Relaxed structures from a DFT study of the reaction SnCl2(g) + H* → SnHCl2* (insertion in a surface bond) at a surface Si atom on H-covered Si(001)-2×1

They can include metastable forms, forms that only their symmetry keeps from distorting, and reference structures, such as a clean host or a free molecule. Many lattices were held, and may come from another functional. Learned potentials proposed many of the starting structures, and made any amorphous part.

A slab (2 Cl, 48 H, 112 Si and 1 Sn atoms), relaxed in r2SCAN+rVV10 with the first 64 atoms held:
163
Lattice="15.3748 0 0 0 15.3748 0 0 0 25" pbc="T T F"
H 1.922 0.789 6
H 5.766 0.789 6
H 9.609 0.789 6
H 13.453 0.789 6
H 1.922 3.055 6
H 5.766 3.055 6
H 9.609 3.055 6
H 13.453 3.055 6
H 1.922 4.633 6
H 5.766 4.633 6
H 9.609 4.633 6
H 13.453 4.633 6
H 1.922 6.899 6
H 5.766 6.899 6
H 9.609 6.899 6
H 13.453 6.899 6
H 1.922 8.476 6
H 5.766 8.476 6
H 9.609 8.476 6
H 13.453 8.476 6
H 1.922 10.742 6
H 5.766 10.742 6
H 9.609 10.742 6
H 13.453 10.742 6
H 1.922 12.32 6
H 5.766 12.32 6
H 9.609 12.32 6
H 13.453 12.32 6
H 1.922 14.586 6
H 5.766 14.586 6
H 9.609 14.586 6
H 13.453 14.586 6
Si 1.922 1.922 6.968
Si 5.766 1.922 6.968
Si 9.609 1.922 6.968
Si 13.453 1.922 6.968
Si 1.922 5.766 6.968
Si 5.766 5.766 6.968
Si 9.609 5.766 6.968
Si 13.453 5.766 6.968
Si 1.922 9.609 6.968
Si 5.766 9.609 6.968
Si 9.609 9.609 6.968
Si 13.453 9.609 6.968
Si 1.922 13.453 6.968
Si 5.766 13.453 6.968
Si 9.609 13.453 6.968
Si 13.453 13.453 6.968
Si 0 1.922 8.327
Si 3.844 1.922 8.327
Si 7.687 1.922 8.327
Si 11.531 1.922 8.327
Si 0 5.766 8.327
Si 3.844 5.766 8.327
Si 7.687 5.766 8.327
Si 11.531 5.766 8.327
Si 0 9.609 8.327
Si 3.844 9.609 8.327
Si 7.687 9.609 8.327
Si 11.531 9.609 8.327
Si 0 13.453 8.327
Si 3.844 13.453 8.327
Si 7.687 13.453 8.327
Si 11.531 13.453 8.327
Si 3.879 0 9.682
Si 7.653 0 9.683
Si 11.565 0 9.679
Si 15.345 0 9.678
Si 3.878 3.844 9.684
Si 7.649 3.845 9.685
Si 11.561 3.844 9.679
Si 15.347 3.843 9.678
Si 3.879 7.687 9.687
Si 7.65 7.687 9.688
Si 11.56 7.687 9.682
Si 15.348 7.688 9.681
Si 3.879 11.53 9.684
Si 7.649 11.53 9.685
Si 11.561 11.531 9.68
Si 15.347 11.532 9.678
Si 9.611 0 10.949
Si 1.923 0 10.951
Si 1.924 3.845 10.954
Si 9.606 3.843 10.954
Si 1.925 7.687 10.96
Si 9.605 7.688 10.96
Si 1.924 11.529 10.954
Si 9.606 11.532 10.954
Si 5.767 0 11.128
Si 13.455 -0.001 11.111
Si 5.764 3.849 11.135
Si 13.454 3.836 11.106
Si 5.765 7.687 11.14
Si 13.455 7.687 11.11
Si 5.764 11.525 11.135
Si 13.455 11.539 11.106
Si 1.923 1.921 12.263
Si 9.612 1.92 12.265
Si 1.931 5.763 12.273
Si 9.606 5.764 12.276
Si 1.931 9.611 12.273
Si 9.607 9.611 12.276
Si 1.924 13.453 12.263
Si 9.612 13.455 12.265
Si 5.764 1.924 12.53
Si 13.458 1.917 12.51
Si 13.463 5.756 12.494
Si 13.462 9.619 12.494
Si 5.764 13.451 12.531
Si 13.458 13.456 12.51
Si 5.752 5.768 12.552
Si 5.752 9.606 12.552
Si 11.432 1.916 13.748
Si 11.447 5.748 13.735
Si 0.1 5.759 13.74
Si 0.101 9.616 13.74
Si 11.446 9.627 13.736
Si 11.432 13.458 13.749
Si 0.108 1.919 13.75
Si 3.728 1.923 13.763
Si 7.804 1.92 13.761
Si 7.791 5.737 13.788
Si 3.721 5.768 13.799
Si 3.721 9.605 13.799
Si 7.791 9.636 13.786
Si 0.108 13.455 13.751
Si 3.728 13.451 13.764
Si 7.804 13.454 13.761
Si 8.503 7.687 14.884
Si 10.892 7.687 14.935
Si 0.713 0 14.972
Si 3.12 0 14.976
Si 8.414 0 14.978
Si 10.821 0 14.973
Si 0.702 3.842 14.968
Si 3.106 3.834 14.991
Si 8.437 3.823 14.998
Si 10.84 3.837 14.968
Si 0.673 7.687 14.951
Si 3.069 7.687 15.002
Si 0.703 11.532 14.969
Si 3.108 11.539 14.992
Si 10.838 11.538 14.969
Si 8.435 11.551 14.998
H 0.12 7.687 16.338
H 0.174 0 16.364
H 3.649 0.001 16.372
H 7.884 0 16.374
H 11.36 0.001 16.365
H 0.154 3.842 16.356
H 3.608 3.8 16.393
H 7.938 3.797 16.4
H 11.385 3.843 16.358
H 3.501 7.688 16.42
H 8.153 7.689 16.386
H 11.363 7.687 16.352
H 0.155 11.532 16.358
H 11.382 11.533 16.36
H 3.611 11.573 16.393
H 7.932 11.574 16.399
Cl 5.737 5.862 16.994
Cl 5.731 9.498 17.032
Sn 6.916 7.671 18.066

A slab (2 Cl, 48 H, 112 Si and 1 Sn atoms), relaxed in r2SCAN+rVV10 with the first 64 atoms held:
163
Lattice="15.3748 0 0 0 15.3748 0 0 0 25" pbc="T T F"
H 1.922 0.789 6
H 5.766 0.789 6
H 9.609 0.789 6
H 13.453 0.789 6
H 1.922 3.055 6
H 5.766 3.055 6
H 9.609 3.055 6
H 13.453 3.055 6
H 1.922 4.633 6
H 5.766 4.633 6
H 9.609 4.633 6
H 13.453 4.633 6
H 1.922 6.899 6
H 5.766 6.899 6
H 9.609 6.899 6
H 13.453 6.899 6
H 1.922 8.476 6
H 5.766 8.476 6
H 9.609 8.476 6
H 13.453 8.476 6
H 1.922 10.742 6
H 5.766 10.742 6
H 9.609 10.742 6
H 13.453 10.742 6
H 1.922 12.32 6
H 5.766 12.32 6
H 9.609 12.32 6
H 13.453 12.32 6
H 1.922 14.586 6
H 5.766 14.586 6
H 9.609 14.586 6
H 13.453 14.586 6
Si 1.922 1.922 6.968
Si 5.766 1.922 6.968
Si 9.609 1.922 6.968
Si 13.453 1.922 6.968
Si 1.922 5.766 6.968
Si 5.766 5.766 6.968
Si 9.609 5.766 6.968
Si 13.453 5.766 6.968
Si 1.922 9.609 6.968
Si 5.766 9.609 6.968
Si 9.609 9.609 6.968
Si 13.453 9.609 6.968
Si 1.922 13.453 6.968
Si 5.766 13.453 6.968
Si 9.609 13.453 6.968
Si 13.453 13.453 6.968
Si 0 1.922 8.327
Si 3.844 1.922 8.327
Si 7.687 1.922 8.327
Si 11.531 1.922 8.327
Si 0 5.766 8.327
Si 3.844 5.766 8.327
Si 7.687 5.766 8.327
Si 11.531 5.766 8.327
Si 0 9.609 8.327
Si 3.844 9.609 8.327
Si 7.687 9.609 8.327
Si 11.531 9.609 8.327
Si 0 13.453 8.327
Si 3.844 13.453 8.327
Si 7.687 13.453 8.327
Si 11.531 13.453 8.327
Si 3.875 0 9.681
Si 7.655 0 9.682
Si 11.566 0 9.681
Si 15.341 0 9.683
Si 3.875 3.844 9.681
Si 7.654 3.844 9.682
Si 11.565 3.844 9.681
Si 15.342 3.843 9.682
Si 3.875 7.687 9.683
Si 7.656 7.687 9.684
Si 11.562 7.687 9.685
Si 15.34 7.687 9.683
Si 3.875 11.531 9.682
Si 7.654 11.531 9.682
Si 11.565 11.531 9.681
Si 15.342 11.531 9.682
Si 9.613 -0.001 10.95
Si 1.921 0 10.954
Si 1.921 3.844 10.954
Si 9.61 3.84 10.951
Si 1.92 7.688 10.954
Si 9.608 7.687 10.961
Si 1.921 11.532 10.954
Si 9.61 11.533 10.951
Si 5.763 0 11.119
Si 13.452 0 11.125
Si 5.764 3.842 11.12
Si 13.453 3.841 11.122
Si 5.765 7.687 11.122
Si 13.45 7.687 11.126
Si 5.764 11.533 11.12
Si 13.453 11.533 11.122
Si 1.921 1.922 12.269
Si 9.614 1.919 12.264
Si 1.917 5.766 12.268
Si 9.612 5.758 12.27
Si 1.918 9.61 12.268
Si 9.612 9.615 12.271
Si 1.921 13.453 12.269
Si 9.613 13.454 12.264
Si 5.762 1.92 12.52
Si 13.449 1.922 12.526
Si 5.757 5.764 12.521
Si 13.451 5.761 12.524
Si 5.758 9.61 12.521
Si 13.451 9.613 12.524
Si 5.763 13.454 12.52
Si 13.449 13.452 12.526
Si 7.798 1.917 13.746
Si 7.797 13.456 13.747
Si 0.108 1.922 13.761
Si 3.733 1.922 13.761
Si 11.418 1.924 13.766
Si 7.79 5.736 13.756
Si 0.107 5.764 13.763
Si 3.729 5.765 13.762
Si 11.422 5.751 13.766
Si 0.108 9.611 13.763
Si 3.729 9.611 13.762
Si 7.79 9.636 13.758
Si 11.422 9.622 13.767
Si 11.418 13.449 13.766
Si 0.108 13.453 13.761
Si 3.733 13.454 13.762
Si 8.43 7.685 14.91
Si 0.715 0 14.979
Si 3.123 0.001 14.98
Si 8.401 -0.001 14.972
Si 10.808 -0.001 14.979
Si 0.715 3.842 14.981
Si 3.123 3.843 14.98
Si 8.397 3.822 14.989
Si 10.806 3.837 14.999
Si 0.713 7.688 14.98
Si 3.121 7.688 14.978
Si 10.836 7.686 14.967
Si 0.716 11.533 14.981
Si 3.123 11.533 14.981
Si 10.806 11.536 15
Si 8.397 11.551 14.99
H 0.182 0 16.373
H 3.658 0.001 16.373
H 7.86 0 16.362
H 11.338 0 16.374
H 0.182 3.843 16.374
H 3.66 3.846 16.373
H 7.824 3.799 16.363
H 11.347 3.834 16.388
H 0.182 7.688 16.375
H 3.659 7.688 16.371
H 11.321 7.686 16.376
H 0.183 11.532 16.375
H 3.66 11.531 16.373
H 11.347 11.541 16.388
H 7.824 11.574 16.364
Sn 7.89 7.682 17.418
H 6.376 7.688 18.218
Cl 9.054 5.841 18.313
Cl 9.06 9.525 18.302

A slab (2 Cl, 48 H, 112 Si and 1 Sn atoms), relaxed in r2SCAN+rVV10 with the first 64 atoms held:
163
Lattice="15.3748 0 0 0 15.3748 0 0 0 25" pbc="T T F"
H 1.922 0.789 6
H 5.766 0.789 6
H 9.609 0.789 6
H 13.453 0.789 6
H 1.922 3.055 6
H 5.766 3.055 6
H 9.609 3.055 6
H 13.453 3.055 6
H 1.922 4.633 6
H 5.766 4.633 6
H 9.609 4.633 6
H 13.453 4.633 6
H 1.922 6.899 6
H 5.766 6.899 6
H 9.609 6.899 6
H 13.453 6.899 6
H 1.922 8.476 6
H 5.766 8.476 6
H 9.609 8.476 6
H 13.453 8.476 6
H 1.922 10.742 6
H 5.766 10.742 6
H 9.609 10.742 6
H 13.453 10.742 6
H 1.922 12.32 6
H 5.766 12.32 6
H 9.609 12.32 6
H 13.453 12.32 6
H 1.922 14.586 6
H 5.766 14.586 6
H 9.609 14.586 6
H 13.453 14.586 6
Si 1.922 1.922 6.968
Si 5.766 1.922 6.968
Si 9.609 1.922 6.968
Si 13.453 1.922 6.968
Si 1.922 5.766 6.968
Si 5.766 5.766 6.968
Si 9.609 5.766 6.968
Si 13.453 5.766 6.968
Si 1.922 9.609 6.968
Si 5.766 9.609 6.968
Si 9.609 9.609 6.968
Si 13.453 9.609 6.968
Si 1.922 13.453 6.968
Si 5.766 13.453 6.968
Si 9.609 13.453 6.968
Si 13.453 13.453 6.968
Si 0 1.922 8.327
Si 3.844 1.922 8.327
Si 7.687 1.922 8.327
Si 11.531 1.922 8.327
Si 0 5.766 8.327
Si 3.844 5.766 8.327
Si 7.687 5.766 8.327
Si 11.531 5.766 8.327
Si 0 9.609 8.327
Si 3.844 9.609 8.327
Si 7.687 9.609 8.327
Si 11.531 9.609 8.327
Si 0 13.453 8.327
Si 3.844 13.453 8.327
Si 7.687 13.453 8.327
Si 11.531 13.453 8.327
Si 3.878 0 9.682
Si 7.653 0 9.683
Si 11.564 0 9.679
Si 15.344 0 9.678
Si 3.878 3.844 9.684
Si 7.65 3.845 9.685
Si 11.561 3.844 9.68
Si 15.347 3.843 9.678
Si 3.879 7.687 9.687
Si 7.651 7.687 9.688
Si 11.56 7.687 9.683
Si 15.348 7.687 9.681
Si 3.878 11.53 9.684
Si 7.65 11.53 9.685
Si 11.561 11.531 9.68
Si 15.347 11.532 9.678
Si 9.61 0 10.95
Si 1.922 0 10.951
Si 1.924 3.845 10.954
Si 9.606 3.843 10.954
Si 1.926 7.687 10.96
Si 9.605 7.688 10.961
Si 1.924 11.529 10.954
Si 9.606 11.532 10.954
Si 5.766 0 11.127
Si 13.454 0 11.113
Si 5.764 3.849 11.133
Si 13.455 3.836 11.108
Si 5.766 7.688 11.138
Si 13.455 7.687 11.111
Si 5.764 11.526 11.133
Si 13.455 11.539 11.107
Si 1.923 1.921 12.263
Si 9.611 1.92 12.265
Si 1.931 5.763 12.274
Si 9.606 5.764 12.276
Si 1.931 9.611 12.273
Si 9.606 9.612 12.276
Si 1.923 13.454 12.264
Si 9.612 13.455 12.265
Si 5.763 1.924 12.53
Si 13.457 1.918 12.512
Si 5.752 5.768 12.548
Si 13.464 5.756 12.496
Si 5.752 9.607 12.548
Si 13.463 9.619 12.496
Si 5.763 13.451 12.529
Si 13.457 13.457 12.511
Si 11.43 1.916 13.75
Si 11.446 5.747 13.737
Si 0.103 5.758 13.744
Si 0.102 9.615 13.743
Si 11.446 9.628 13.737
Si 11.43 13.459 13.75
Si 0.108 1.919 13.752
Si 3.727 1.923 13.763
Si 7.802 1.92 13.76
Si 7.79 5.739 13.785
Si 3.723 5.769 13.797
Si 3.723 9.606 13.796
Si 7.79 9.636 13.787
Si 0.108 13.455 13.752
Si 3.728 13.452 13.763
Si 7.802 13.455 13.76
Si 8.502 7.687 14.885
Si 10.893 7.687 14.936
Si 0.712 0 14.973
Si 3.119 0 14.978
Si 8.411 0 14.978
Si 10.819 0 14.974
Si 0.704 3.841 14.971
Si 3.109 3.835 14.991
Si 8.432 3.824 14.997
Si 10.835 3.837 14.97
Si 0.679 7.687 14.955
Si 3.076 7.688 15.002
Si 0.704 11.533 14.97
Si 3.109 11.54 14.99
Si 10.835 11.539 14.97
Si 8.431 11.551 14.997
H 0.128 7.687 16.343
H 0.173 -0.001 16.365
H 3.65 0 16.373
H 7.88 0 16.373
H 11.357 0 16.366
H 0.158 3.84 16.36
H 3.615 3.802 16.391
H 7.929 3.802 16.398
H 11.378 3.842 16.36
H 3.514 7.689 16.418
H 8.141 7.687 16.383
H 11.364 7.687 16.353
H 0.157 11.532 16.359
H 11.379 11.534 16.361
H 3.615 11.571 16.391
H 7.928 11.573 16.398
Cl 5.73 5.865 17.043
Cl 5.729 9.504 17.053
Sn 6.926 7.683 18.081

A slab (2 Cl, 48 H, 112 Si and 1 Sn atoms), relaxed in r2SCAN+rVV10 with the first 64 atoms held:
163
Lattice="15.3748 0 0 0 15.3748 0 0 0 25" pbc="T T F"
H 1.922 0.789 6
H 5.766 0.789 6
H 9.609 0.789 6
H 13.453 0.789 6
H 1.922 3.055 6
H 5.766 3.055 6
H 9.609 3.055 6
H 13.453 3.055 6
H 1.922 4.633 6
H 5.766 4.633 6
H 9.609 4.633 6
H 13.453 4.633 6
H 1.922 6.899 6
H 5.766 6.899 6
H 9.609 6.899 6
H 13.453 6.899 6
H 1.922 8.476 6
H 5.766 8.476 6
H 9.609 8.476 6
H 13.453 8.476 6
H 1.922 10.742 6
H 5.766 10.742 6
H 9.609 10.742 6
H 13.453 10.742 6
H 1.922 12.32 6
H 5.766 12.32 6
H 9.609 12.32 6
H 13.453 12.32 6
H 1.922 14.586 6
H 5.766 14.586 6
H 9.609 14.586 6
H 13.453 14.586 6
Si 1.922 1.922 6.968
Si 5.766 1.922 6.968
Si 9.609 1.922 6.968
Si 13.453 1.922 6.968
Si 1.922 5.766 6.968
Si 5.766 5.766 6.968
Si 9.609 5.766 6.968
Si 13.453 5.766 6.968
Si 1.922 9.609 6.968
Si 5.766 9.609 6.968
Si 9.609 9.609 6.968
Si 13.453 9.609 6.968
Si 1.922 13.453 6.968
Si 5.766 13.453 6.968
Si 9.609 13.453 6.968
Si 13.453 13.453 6.968
Si 0 1.922 8.327
Si 3.844 1.922 8.327
Si 7.687 1.922 8.327
Si 11.531 1.922 8.327
Si 0 5.766 8.327
Si 3.844 5.766 8.327
Si 7.687 5.766 8.327
Si 11.531 5.766 8.327
Si 0 9.609 8.327
Si 3.844 9.609 8.327
Si 7.687 9.609 8.327
Si 11.531 9.609 8.327
Si 0 13.453 8.327
Si 3.844 13.453 8.327
Si 7.687 13.453 8.327
Si 11.531 13.453 8.327
Si 3.876 0 9.682
Si 7.654 0 9.682
Si 11.564 0 9.681
Si 15.341 0 9.682
Si 3.875 3.844 9.682
Si 7.654 3.844 9.682
Si 11.564 3.844 9.682
Si 15.341 3.844 9.682
Si 3.875 7.687 9.682
Si 7.656 7.687 9.683
Si 11.564 7.687 9.683
Si 15.34 7.687 9.683
Si 3.875 11.531 9.681
Si 7.654 11.531 9.682
Si 11.564 11.531 9.682
Si 15.341 11.531 9.682
Si 1.922 0 10.953
Si 9.61 -0.001 10.951
Si 1.921 3.844 10.954
Si 9.609 3.841 10.952
Si 1.921 7.687 10.955
Si 9.61 7.687 10.958
Si 1.921 11.532 10.954
Si 9.609 11.533 10.952
Si 5.765 -0.001 11.121
Si 13.452 0 11.122
Si 5.763 3.841 11.12
Si 13.453 3.843 11.122
Si 5.766 7.687 11.122
Si 13.451 7.687 11.126
Si 5.763 11.533 11.12
Si 13.453 11.532 11.122
Si 1.921 1.922 12.268
Si 9.61 1.92 12.265
Si 1.919 5.765 12.269
Si 9.617 5.761 12.27
Si 1.919 9.61 12.268
Si 9.617 9.612 12.27
Si 1.921 13.454 12.268
Si 9.61 13.454 12.266
Si 5.765 1.92 12.522
Si 13.45 1.921 12.523
Si 5.759 5.764 12.52
Si 13.451 5.763 12.526
Si 5.759 9.611 12.519
Si 13.451 9.611 12.525
Si 5.765 13.453 12.523
Si 13.45 13.453 12.523
Si 0.108 1.922 13.76
Si 3.733 1.921 13.761
Si 7.798 1.921 13.755
Si 11.418 1.923 13.761
Si 7.792 5.739 13.755
Si 0.108 5.765 13.763
Si 3.731 5.764 13.762
Si 11.422 5.757 13.77
Si 0.108 9.61 13.762
Si 3.73 9.611 13.762
Si 7.792 9.634 13.754
Si 11.423 9.616 13.77
Si 11.418 13.45 13.761
Si 0.108 13.453 13.76
Si 3.733 13.454 13.761
Si 7.798 13.451 13.757
Si 8.443 7.687 14.896
Si 0.715 0 14.978
Si 3.122 0 14.979
Si 8.403 -0.001 14.975
Si 10.811 -0.001 14.976
Si 0.715 3.842 14.98
Si 3.123 3.842 14.979
Si 8.406 3.83 14.993
Si 10.814 3.836 14.996
Si 0.714 7.688 14.98
Si 3.122 7.688 14.977
Si 10.85 7.686 14.992
Si 0.715 11.533 14.98
Si 3.122 11.533 14.98
Si 8.407 11.542 14.994
Si 10.815 11.535 14.997
H 7.797 7.689 16.294
H 0.181 0 16.372
H 3.657 0.001 16.373
H 7.867 0 16.368
H 11.344 0 16.37
H 0.183 3.842 16.374
H 3.659 3.844 16.373
H 7.839 3.818 16.371
H 11.365 3.817 16.38
H 0.184 7.688 16.375
H 3.661 7.688 16.371
H 11.384 7.687 16.376
H 0.182 11.532 16.374
H 3.658 11.531 16.373
H 7.841 11.551 16.373
H 11.366 11.554 16.38
Cl 9.634 5.87 18.136
Cl 9.648 9.487 18.151
Sn 8.081 7.684 18.422

A slab (2 Cl, 48 H, 112 Si and 1 Sn atoms), relaxed in r2SCAN+rVV10 with the first 64 atoms held:
163
Lattice="15.3748 0 0 0 15.3748 0 0 0 25" pbc="T T F"
H 1.922 0.789 6
H 5.766 0.789 6
H 9.609 0.789 6
H 13.453 0.789 6
H 1.922 3.055 6
H 5.766 3.055 6
H 9.609 3.055 6
H 13.453 3.055 6
H 1.922 4.633 6
H 5.766 4.633 6
H 9.609 4.633 6
H 13.453 4.633 6
H 1.922 6.899 6
H 5.766 6.899 6
H 9.609 6.899 6
H 13.453 6.899 6
H 1.922 8.476 6
H 5.766 8.476 6
H 9.609 8.476 6
H 13.453 8.476 6
H 1.922 10.742 6
H 5.766 10.742 6
H 9.609 10.742 6
H 13.453 10.742 6
H 1.922 12.32 6
H 5.766 12.32 6
H 9.609 12.32 6
H 13.453 12.32 6
H 1.922 14.586 6
H 5.766 14.586 6
H 9.609 14.586 6
H 13.453 14.586 6
Si 1.922 1.922 6.968
Si 5.766 1.922 6.968
Si 9.609 1.922 6.968
Si 13.453 1.922 6.968
Si 1.922 5.766 6.968
Si 5.766 5.766 6.968
Si 9.609 5.766 6.968
Si 13.453 5.766 6.968
Si 1.922 9.609 6.968
Si 5.766 9.609 6.968
Si 9.609 9.609 6.968
Si 13.453 9.609 6.968
Si 1.922 13.453 6.968
Si 5.766 13.453 6.968
Si 9.609 13.453 6.968
Si 13.453 13.453 6.968
Si 0 1.922 8.327
Si 3.844 1.922 8.327
Si 7.687 1.922 8.327
Si 11.531 1.922 8.327
Si 0 5.766 8.327
Si 3.844 5.766 8.327
Si 7.687 5.766 8.327
Si 11.531 5.766 8.327
Si 0 9.609 8.327
Si 3.844 9.609 8.327
Si 7.687 9.609 8.327
Si 11.531 9.609 8.327
Si 0 13.453 8.327
Si 3.844 13.453 8.327
Si 7.687 13.453 8.327
Si 11.531 13.453 8.327
Si 3.877 -0.001 9.684
Si 15.344 -0.001 9.683
Si 3.876 3.844 9.681
Si 7.654 3.844 9.682
Si 11.566 3.845 9.679
Si 15.343 3.844 9.68
Si 3.874 7.686 9.68
Si 7.652 7.687 9.68
Si 11.567 7.686 9.678
Si 15.343 7.686 9.679
Si 3.876 11.533 9.684
Si 7.653 11.533 9.685
Si 11.561 11.534 9.683
Si 15.344 11.533 9.683
Si 7.653 15.373 9.686
Si 11.561 15.372 9.685
Si 9.612 3.845 10.947
Si 9.611 7.68 10.944
Si 1.922 3.843 10.952
Si 1.921 7.685 10.952
Si 1.923 11.535 10.958
Si 9.607 11.542 10.959
Si 1.923 15.371 10.958
Si 9.606 15.371 10.962
Si 13.452 0.001 11.12
Si 5.764 3.843 11.122
Si 13.454 3.845 11.117
Si 5.761 7.684 11.119
Si 13.455 7.683 11.116
Si 5.764 11.54 11.128
Si 13.452 11.534 11.12
Si 5.764 15.372 11.13
Si 9.622 9.605 12.248
Si 1.922 1.922 12.266
Si 9.616 1.927 12.26
Si 1.921 5.764 12.266
Si 9.61 5.764 12.266
Si 1.921 9.608 12.263
Si 1.93 13.453 12.281
Si 9.6 13.454 12.298
Si 5.763 1.923 12.524
Si 13.453 1.926 12.516
Si 5.762 5.765 12.524
Si 13.453 5.765 12.52
Si 5.749 9.609 12.512
Si 13.459 9.605 12.51
Si 5.758 13.456 12.547
Si 13.452 13.455 12.522
Si 7.804 1.927 13.744
Si 7.794 9.584 13.719
Si 11.432 9.603 13.744
Si 0.106 1.924 13.754
Si 3.73 1.921 13.762
Si 11.426 1.924 13.754
Si 0.109 5.764 13.759
Si 3.731 5.763 13.762
Si 7.796 5.763 13.759
Si 11.422 5.763 13.758
Si 0.107 9.607 13.753
Si 3.725 9.61 13.762
Si 0.106 13.454 13.758
Si 3.731 13.454 13.797
Si 7.78 13.489 13.811
Si 11.429 13.467 13.776
Si 8.457 11.509 14.882
Si 0.704 0.004 14.974
Si 3.109 0.011 14.994
Si 8.421 0.043 15.012
Si 10.824 0.017 14.996
Si 0.713 3.842 14.976
Si 3.121 3.842 14.979
Si 8.406 3.841 14.974
Si 10.814 3.843 14.975
Si 0.713 7.686 14.975
Si 3.121 7.686 14.976
Si 8.412 7.688 14.968
Si 10.819 7.688 14.97
Si 0.702 11.527 14.974
Si 3.107 11.522 14.993
Si 10.854 11.522 14.974
H 7.924 11.331 16.317
H 0.163 0.007 16.365
H 3.613 0.045 16.394
H 11.379 0.036 16.379
H 7.889 0.135 16.392
H 0.177 3.842 16.369
H 3.654 3.844 16.374
H 7.87 3.837 16.366
H 11.348 3.845 16.369
H 0.178 7.689 16.368
H 3.654 7.689 16.371
H 7.871 7.716 16.36
H 11.348 7.697 16.366
H 0.162 11.521 16.365
H 3.61 11.481 16.394
H 11.34 11.489 16.382
Cl 5.819 13.532 17.017
Cl 9.303 13.478 18.112
Sn 7.345 12.082 18.198
